Computed properties of PbAu2SiSe4 (I222)

PbAu2SiSe4 was built from BaAu2SiSe4 (I222; itself a constructed crystal) by replacing Ba by Pb.

Method
HSE06: hybrid DFT (our DFT code), gave the structure
r2SCAN: meta-GGA DFT (our DFT code), relaxed for itself
MACE-MPA-0: machine-learned potential, relaxed for itself
LAK: meta-GGA DFT (VASP), relaxed for itself

Computing times, on virtual CPUs of a shared AMD EPYC server
Method | k-points | One run
HSE06 (our DFT code) | 5×5×5 | 2.2 min on 4 CPUs
HSE06 (VASP) | 3×3×3 | not given
r2SCAN (our DFT code) | 5×5×5 | 92 s on 1 CPU
LAK (VASP) | 5×5×5 | not given
MS0 (VASP) | 5×5×5 | not given
MACE-MPA-0 | n/a | under 1 s on 1 CPU
One run is the wall time to compute the 8-atom cell from scratch, at fixed geometry with those k-points, plus any analysis of its bands, orbitals and charges, which differs between methods. Semilocal runs correct the energies, forces and stresses of HSE06 (VASP) for a coarse k-mesh, and a single run's time leaves them out.

A machine-learned potential finds that this structure, once disturbed, distorts and gains at least 21 meV per atom. Spin-orbit coupling is left out of the properties listed below, though the crystal holds Pb.

Structure
The crystal is orthorhombic (I222). Its primitive cell in extended XYZ format, in Å:
8
Lattice="-3.2632 4.6953 3.7078 3.2632 -4.6953 3.7078 3.2632 4.6953 -3.7078" pbc="T T T"
Si 0 0 3.708
Se 1.261 1.387 5.044
Se 2.002 3.308 1.336
Se 1.261 -1.387 2.372
Se 2.002 6.082 -1.336
Pb 0 0 0
Au 0 4.695 1.494
Au 3.263 0 2.213

Si has 4 Se at 2.30 Å; Pb has 4 Se at 3.02 Å.

Properties
Property | HSE06 | r2SCAN | MACE-MPA-0 | LAK
Band gap (eV) | 2.18 | 1.49 | n/a | 1.87
Formation energy (eV/atom) | −0.359 | −0.358 | −0.296 | −0.417
Volume per atom (Å³) | 28.41 | 27.21 | 29.45 | 29.31
Harmonic-mean electron mass (m_e) | 0.504 | 0.446 | n/a | 0.612
Harmonic-mean hole mass (m_e) | 0.72 | 0.64 | n/a | 0.88
Highest TO phonon at Γ (cm⁻¹) | n/a | n/a | 356 | n/a

In HSE06 the gap is direct. PBEsol in our DFT code disagrees on the band gap, giving 0.71 eV.

Stability
At 0 K, PBEsol in our DFT code finds a vibration that is very soft or unstable.